Relaxed surfaces of MoCr2O6 (P42/mnm)

Miller indices refer to the conventional cell with roughly a = 4.6 Å, c = 8.8 Å. A slab's termination, or an adsorbate's site, needn't be the most stable one. Unless it was free, the lattice is the bulk crystal's, which may come from another functional.

A (110) slab with O added as an adsorbate (12 Cr, 6 Mo and 37 O atoms, net moment 4 μB), relaxed in r2SCAN+U with the first 18 atoms held:
55
Lattice="6.48 0 0 0 8.8518 0 0 0 23.6508" pbc="T T F"
O 6.465 5.856 6.033
O 6.473 0.118 6.112
O 6.475 2.983 6.082
Mo 6.47 4.447 7.107
O 1.983 7.416 7.132
O 4.482 7.413 7.148
Cr 6.471 1.428 7.241
O 1.988 1.46 7.211
O 4.469 1.458 7.192
O 1.98 4.44 7.185
O 4.482 4.437 7.19
Cr 6.471 7.391 7.271
Cr 3.23 2.979 7.371
Cr 3.232 5.908 7.403
Mo 3.23 8.85 7.534
O 6.466 2.944 8.576
O 6.471 5.813 8.572
O 6.471 8.838 8.629
O 3.232 2.919 9.246
O 3.228 0.017 9.312
O 3.226 5.964 9.282
Mo 3.224 4.449 10.447
O 1.271 1.395 10.542
O 5.183 1.391 10.541
Cr 6.463 2.923 10.513
Cr 6.467 5.841 10.528
Mo 6.473 8.842 10.519
O 1.305 4.37 10.554
O 5.146 4.371 10.554
O 1.248 7.419 10.593
O 5.21 7.423 10.599
Cr 3.231 1.461 10.666
Cr 3.23 7.439 10.678
O 3.224 2.924 11.838
O 3.223 5.907 11.8
O 3.232 0.048 11.909
O 6.476 0.067 12.492
O 6.47 2.785 12.475
O 6.465 5.796 12.55
Cr 3.219 2.955 13.605
Cr 3.22 5.908 13.636
Cr 0.002 7.453 13.729
Cr 0.01 1.536 13.825
O 1.984 1.537 13.888
O 4.466 1.529 13.877
O 1.956 4.423 13.871
O 4.489 4.418 13.87
O 1.967 7.437 13.864
O 4.499 7.421 13.868
Mo 6.462 4.563 14.019
Mo 3.26 8.844 14.143
O 6.471 0.214 14.858
O 6.472 3.009 14.959
O 6.464 5.912 15.112
O 3.236 0.039 15.822

A (110) slab with O added as an adsorbate (12 Cr, 6 Mo and 37 O atoms, net moment 4 μB), relaxed in r2SCAN+U with the first 18 atoms held:
55
Lattice="6.48 0 0 0 8.8518 0 0 0 23.6508" pbc="T T F"
O 6.465 5.856 6.033
O 6.473 0.118 6.112
O 6.475 2.983 6.082
Mo 6.47 4.447 7.107
O 1.983 7.416 7.132
O 4.482 7.413 7.148
Cr 6.471 1.428 7.241
O 1.988 1.46 7.211
O 4.469 1.458 7.192
O 1.98 4.44 7.185
O 4.482 4.437 7.19
Cr 6.471 7.391 7.271
Cr 3.23 2.979 7.371
Cr 3.232 5.908 7.403
Mo 3.23 8.85 7.534
O 6.466 2.944 8.576
O 6.471 5.813 8.572
O 6.471 8.838 8.629
O 3.23 0.007 9.311
O 3.234 2.862 9.253
O 3.229 5.948 9.288
O 1.287 1.41 10.514
O 5.171 1.409 10.514
Cr 6.469 2.933 10.517
O 1.305 4.383 10.529
Mo 3.231 4.422 10.498
O 5.156 4.385 10.534
Cr 6.472 5.846 10.51
Mo 6.47 8.845 10.511
Cr 3.229 1.454 10.646
O 1.252 7.432 10.583
Cr 3.231 7.414 10.627
O 5.21 7.433 10.588
O 3.234 0.128 11.824
O 3.232 2.94 11.824
O 3.225 5.911 11.793
O 6.477 0.106 12.465
O 6.474 2.798 12.463
O 6.475 5.833 12.539
Cr 3.233 5.973 13.631
Cr 3.232 3.014 13.667
Cr 6.476 7.499 13.719
Cr 0.002 1.575 13.825
O 1.982 7.498 13.841
O 4.488 7.493 13.843
O 1.982 1.528 13.899
O 4.483 1.526 13.896
O 1.956 4.495 13.881
O 4.512 4.494 13.872
Mo 6.473 4.626 14.023
Mo 3.241 0.073 14.221
O 6.475 0.24 14.848
O 6.477 3.054 14.947
O 6.469 5.981 15.111
O 3.239 0.04 15.896

A (110) slab with O added as an adsorbate (12 Cr, 6 Mo and 37 O atoms), relaxed in r2SCAN+U with the first 18 atoms held:
55
Lattice="6.48 0 0 0 8.8518 0 0 0 23.6508" pbc="T T F"
O 6.465 5.856 6.033
O 6.473 0.118 6.112
O 6.475 2.983 6.082
Mo 6.47 4.447 7.107
O 1.983 7.416 7.132
O 4.482 7.413 7.148
Cr 6.471 1.428 7.241
O 1.988 1.46 7.211
O 4.469 1.458 7.192
O 1.98 4.44 7.185
O 4.482 4.437 7.19
Cr 6.471 7.391 7.271
Cr 3.23 2.979 7.371
Cr 3.232 5.908 7.403
Mo 3.23 8.85 7.534
O 6.466 2.944 8.576
O 6.471 5.813 8.572
O 6.471 8.838 8.629
O 3.234 2.974 9.271
O 3.227 5.873 9.295
O 3.231 8.847 9.318
O 5.199 1.407 10.55
Cr 6.469 2.934 10.525
O 1.304 4.393 10.514
Mo 3.229 4.404 10.474
O 5.156 4.393 10.516
Cr 6.47 5.85 10.54
Mo 6.47 8.823 10.524
O 1.258 1.408 10.55
O 1.261 7.412 10.571
O 5.201 7.413 10.574
Cr 3.229 1.441 10.673
Cr 3.23 7.399 10.679
O 3.232 3.021 11.832
O 3.227 5.819 11.81
O 3.229 0.003 11.871
O 6.472 2.935 12.423
O 6.471 0.015 12.473
O 6.472 5.838 12.557
Cr 6.471 1.546 13.667
Cr 3.232 2.986 13.692
Cr 3.233 5.917 13.657
O 1.962 1.477 13.843
O 4.499 1.474 13.835
O 1.962 7.42 13.822
O 4.503 7.418 13.823
Cr 6.47 7.527 13.845
O 1.97 4.461 13.904
O 4.495 4.46 13.901
Mo 6.473 4.604 14.04
Mo 3.23 0.029 14.12
O 6.471 0.002 14.921
O 6.475 3.048 14.91
O 6.469 5.96 15.148
O 3.233 0.003 15.798

A (110) slab with O added as an adsorbate (12 Cr, 6 Mo and 37 O atoms, net moment 2 μB), relaxed in r2SCAN+U with the first 18 atoms held:
55
Lattice="6.48 0 0 0 8.8518 0 0 0 23.6508" pbc="T T F"
O 6.465 5.856 6.033
O 6.473 0.118 6.112
O 6.475 2.983 6.082
Mo 6.47 4.447 7.107
O 1.983 7.416 7.132
O 4.482 7.413 7.148
Cr 6.471 1.428 7.241
O 1.988 1.46 7.211
O 4.469 1.458 7.192
O 1.98 4.44 7.185
O 4.482 4.437 7.19
Cr 6.471 7.391 7.271
Cr 3.23 2.979 7.371
Cr 3.232 5.908 7.403
Mo 3.23 8.85 7.534
O 6.466 2.944 8.576
O 6.471 5.813 8.572
O 6.471 8.838 8.629
O 3.234 2.981 9.274
O 3.227 5.879 9.301
O 3.23 8.844 9.321
O 1.27 1.399 10.539
O 5.187 1.398 10.538
Cr 6.467 2.929 10.518
O 1.303 4.392 10.53
Mo 3.229 4.41 10.474
O 5.155 4.394 10.531
Cr 6.47 5.852 10.522
Mo 6.469 8.846 10.526
O 1.253 7.411 10.59
O 5.208 7.412 10.593
Cr 3.229 1.44 10.677
Cr 3.229 7.407 10.693
O 3.231 3.027 11.829
O 3.226 5.826 11.825
O 3.23 0.011 11.889
O 6.473 0.068 12.48
O 6.471 2.789 12.48
O 6.472 5.805 12.556
Cr 3.229 3.001 13.682
Cr 3.229 5.942 13.67
Cr 6.475 7.466 13.733
Cr 0.002 1.554 13.824
O 1.977 1.518 13.864
O 4.482 1.516 13.861
O 1.956 4.47 13.921
O 4.507 4.469 13.913
O 1.971 7.446 13.868
O 4.493 7.441 13.87
Mo 6.47 4.596 14.042
Mo 3.241 0.04 14.153
O 6.473 0.23 14.85
O 6.475 3.021 14.96
O 6.466 5.948 15.131
O 3.234 0.047 15.833

A (110) slab (12 Cr, 6 Mo and 36 O atoms, net moment 2 μB), relaxed in r2SCAN+U with the first 18 atoms held:
54
Lattice="6.48 0 0 0 8.8518 0 0 0 23.6508" pbc="T T F"
O 6.465 5.856 6.033
O 6.473 0.118 6.112
O 6.475 2.983 6.082
Mo 6.47 4.447 7.107
O 1.983 7.416 7.132
O 4.482 7.413 7.148
Cr 6.471 1.428 7.241
O 1.988 1.46 7.211
O 4.469 1.458 7.192
O 1.98 4.44 7.185
O 4.482 4.437 7.19
Cr 6.471 7.391 7.271
Cr 3.23 2.979 7.371
Cr 3.232 5.908 7.403
Mo 3.23 8.85 7.534
O 6.466 2.944 8.576
O 6.471 5.813 8.572
O 6.471 8.838 8.629
O 3.234 2.995 9.273
O 3.228 5.848 9.289
O 3.23 8.837 9.323
Mo 6.47 8.84 10.548
O 1.276 1.402 10.552
O 5.181 1.401 10.553
Cr 3.229 1.518 10.55
Cr 6.468 2.948 10.558
O 1.321 4.401 10.559
Mo 3.23 4.413 10.566
O 5.139 4.402 10.561
Cr 6.471 5.849 10.559
Cr 3.23 7.313 10.57
O 1.27 7.406 10.56
O 5.192 7.406 10.562
O 3.233 2.988 11.838
O 3.228 8.845 11.788
O 3.226 5.837 11.851
O 6.473 5.793 12.548
O 6.473 8.847 12.475
O 6.47 2.942 12.551
Mo 3.232 0.008 13.577
Cr 3.231 2.963 13.735
Cr 3.234 5.881 13.756
Cr 6.474 7.401 13.819
Cr 6.472 1.43 13.855
O 1.983 1.468 13.918
O 4.479 1.464 13.935
O 1.998 7.402 13.933
O 4.471 7.401 13.917
O 1.989 4.422 13.964
O 4.477 4.419 13.956
Mo 6.473 4.448 14.018
O 6.478 0.114 14.98
O 6.475 2.981 15.037
O 6.466 5.865 15.081

A (110) slab with O2H added as an adsorbate (12 Cr, 1 H, 6 Mo and 38 O atoms, net moment 3 μB), relaxed in r2SCAN+U with the first 18 atoms held:
57
Lattice="6.48 0 0 0 8.8518 0 0 0 23.6508" pbc="T T F"
O 6.465 5.856 6.033
O 6.473 0.118 6.112
O 6.475 2.983 6.082
Mo 6.47 4.447 7.107
O 1.983 7.416 7.132
O 4.482 7.413 7.148
Cr 6.471 1.428 7.241
O 1.988 1.46 7.211
O 4.469 1.458 7.192
O 1.98 4.44 7.185
O 4.482 4.437 7.19
Cr 6.471 7.391 7.271
Cr 3.23 2.979 7.371
Cr 3.232 5.908 7.403
Mo 3.23 8.85 7.534
O 6.466 2.944 8.576
O 6.471 5.813 8.572
O 6.471 8.838 8.629
O 3.239 2.922 9.246
O 3.235 0.004 9.317
O 3.231 5.939 9.297
Mo 6.475 0 10.506
O 1.271 1.413 10.517
O 5.189 1.405 10.536
Cr 6.465 2.939 10.524
O 1.298 4.382 10.532
Mo 3.227 4.413 10.522
O 5.16 4.388 10.546
Cr 6.476 5.841 10.507
Cr 3.229 1.514 10.595
O 1.258 7.427 10.584
Cr 3.234 7.375 10.629
O 5.212 7.43 10.598
O 3.207 5.88 11.831
O 3.226 0.04 11.889
O 3.225 2.952 11.871
O 0.03 0.108 12.473
O 0.005 2.84 12.469
O 0.021 5.781 12.526
O 4.549 7.466 13.59
Cr 3.233 3.018 13.717
Cr 3.254 5.973 13.715
Cr 0.017 7.461 13.676
O 1.96 7.487 13.734
Mo 3.273 0.011 13.775
Cr 0.027 1.516 13.849
O 4.469 1.485 13.924
O 4.511 4.469 13.918
O 2.008 1.47 13.95
O 1.97 4.484 13.954
Mo 0.008 4.577 14
O 6.457 0.158 14.859
O 0.008 3.011 14.945
O 6.42 5.963 15.08
O 3.428 8.282 15.689
O 3.439 6.847 15.807
H 4.342 6.7 16.141

A (110) slab with O2H added as an adsorbate (12 Cr, 1 H, 6 Mo and 38 O atoms, net moment 3 μB), relaxed in r2SCAN+U with the first 18 atoms held:
57
Lattice="6.48 0 0 0 8.8518 0 0 0 23.6508" pbc="T T F"
O 6.465 5.856 6.033
O 6.473 0.118 6.112
O 6.475 2.983 6.082
Mo 6.47 4.447 7.107
O 1.983 7.416 7.132
O 4.482 7.413 7.148
Cr 6.471 1.428 7.241
O 1.988 1.46 7.211
O 4.469 1.458 7.192
O 1.98 4.44 7.185
O 4.482 4.437 7.19
Cr 6.471 7.391 7.271
Cr 3.23 2.979 7.371
Cr 3.232 5.908 7.403
Mo 3.23 8.85 7.534
O 6.466 2.944 8.576
O 6.471 5.813 8.572
O 6.471 8.838 8.629
O 3.24 0.011 9.319
O 3.242 2.924 9.256
O 3.237 5.939 9.294
O 1.279 1.398 10.531
Cr 0.006 2.953 10.509
O 1.304 4.405 10.537
Mo 3.239 4.408 10.528
Cr 6.477 5.852 10.516
Mo 6.476 8.848 10.505
O 5.199 1.401 10.55
Cr 3.238 1.512 10.613
O 5.168 4.4 10.559
O 1.262 7.422 10.571
Cr 3.233 7.376 10.613
O 5.21 7.428 10.591
O 3.223 5.908 11.839
O 3.223 0.013 11.9
O 3.211 2.979 11.868
O 0.038 2.799 12.428
O 0.027 0.024 12.484
O 0.012 5.812 12.59
O 4.549 1.463 13.612
Cr -0.001 1.532 13.735
Cr 3.247 5.898 13.688
Mo 3.245 0.058 13.784
O 1.966 1.456 13.756
Cr 3.267 2.944 13.755
Cr 0.004 7.484 13.795
O 4.519 4.453 13.921
O 4.487 7.453 13.918
O 1.973 4.441 13.962
O 2.005 7.465 13.952
Mo 0.02 4.599 14.057
O 6.464 0.247 14.868
O 6.437 3.003 14.938
O 6.471 5.938 15.171
O 3.431 0.624 15.698
O 3.477 2.053 15.844
H 4.403 2.176 16.126

A (110) slab with O2H added as an adsorbate (12 Cr, 1 H, 6 Mo and 38 O atoms, net moment 3 μB), relaxed in r2SCAN+U with the first 18 atoms held:
57
Lattice="6.48 0 0 0 8.8518 0 0 0 23.6508" pbc="T T F"
O 6.465 5.856 6.033
O 6.473 0.118 6.112
O 6.475 2.983 6.082
Mo 6.47 4.447 7.107
O 1.983 7.416 7.132
O 4.482 7.413 7.148
Cr 6.471 1.428 7.241
O 1.988 1.46 7.211
O 4.469 1.458 7.192
O 1.98 4.44 7.185
O 4.482 4.437 7.19
Cr 6.471 7.391 7.271
Cr 3.23 2.979 7.371
Cr 3.232 5.908 7.403
Mo 3.23 8.85 7.534
O 6.466 2.944 8.576
O 6.471 5.813 8.572
O 6.471 8.838 8.629
O 3.248 2.915 9.246
O 3.244 0.015 9.312
O 3.243 5.935 9.282
O 1.264 1.42 10.535
Cr 6.475 2.956 10.531
O 1.3 4.396 10.498
Mo 3.228 4.404 10.518
O 5.169 4.387 10.531
Cr 6.473 5.846 10.522
O 1.273 7.418 10.536
Mo 0.007 8.825 10.519
O 5.216 1.422 10.567
Cr 3.241 1.51 10.613
Cr 3.239 7.367 10.602
O 5.203 7.43 10.569
O 3.207 2.979 11.848
O 3.221 5.897 11.821
O 3.212 8.85 11.874
O 0.059 2.974 12.401
O 0.03 5.805 12.541
O 0.047 8.804 12.457
O 4.581 1.434 13.512
O 1.972 1.426 13.715
Cr 6.462 1.417 13.712
Cr 3.299 2.913 13.73
Cr 3.276 5.86 13.68
Mo 3.235 0.024 13.763
Cr 0.006 7.418 13.799
O 2.014 4.402 13.949
O 4.52 4.419 13.878
O 2.025 7.442 13.946
O 4.501 7.432 13.883
Mo 0.057 4.497 13.977
O 6.467 0.173 14.914
O 6.422 2.958 14.909
O 6.477 5.869 15.082
O 3.504 0.635 15.638
O 3.584 2.061 15.772
H 4.538 2.175 15.969
